Relaxed surfaces of KCuO (I4/mmm)

Miller indices refer to the conventional cell with roughly a = 9.3 Å, c = 5.4 Å. A slab's termination, or an adsorbate's site, needn't be the most stable one. Unless it was free, the lattice is the bulk crystal's, which may come from another functional.

A (110) slab (8 Cu, 8 K and 8 O atoms), relaxed in RPBE:
24
Lattice="5.7106 0 0 2.8553 6.7869 0 0 0 26.5452" pbc="T T F"
K 5.711 2.219 7.762
K 2.855 4.568 7.762
Cu 2.855 0 7.979
O 2.855 1.859 8.019
O 5.711 4.928 8.019
Cu 2.855 1.843 9.882
Cu 5.711 4.944 9.882
O 2.855 1.86 11.745
O 5.711 4.927 11.745
Cu 2.855 0 11.752
K 5.711 2.1 11.973
K 2.855 4.687 11.973
K 2.855 2.1 14.572
K 5.711 4.687 14.572
Cu 0 0 14.793
O 5.711 1.86 14.8
O 2.855 4.927 14.8
Cu 5.711 1.843 16.663
Cu 2.855 4.944 16.663
O 5.711 1.859 18.526
O 2.855 4.928 18.526
Cu 0 0 18.567
K 2.855 2.219 18.784
K 5.711 4.568 18.784

A (110) slab with CO added as an adsorbate (1 C, 8 Cu, 8 K and 9 O atoms), relaxed in RPBE with the first 17 atoms held:
26
Lattice="5.7106 0 0 2.8553 6.7869 0 0 0 26.5452" pbc="T T F"
K 5.711 2.219 6.512
K 2.855 4.568 6.512
Cu 2.855 0 6.729
O 2.855 1.859 6.769
O 5.711 4.928 6.769
Cu 2.855 1.843 8.632
Cu 5.711 4.944 8.632
Cu 2.855 0 10.502
O 2.855 1.86 10.495
O 5.711 4.927 10.495
K 5.711 2.1 10.723
K 2.855 4.687 10.723
K 2.855 2.1 13.322
K 5.711 4.687 13.322
Cu 0 0 13.543
O 5.711 1.86 13.55
O 2.855 4.927 13.55
Cu 5.724 1.836 15.412
Cu 2.868 4.958 15.413
O 5.75 1.884 17.256
O 2.891 4.915 17.257
Cu 5.61 0.006 17.423
K 2.847 2.221 17.621
K 5.705 4.578 17.63
C 4.606 0.023 19.282
O 5.226 0.061 20.271
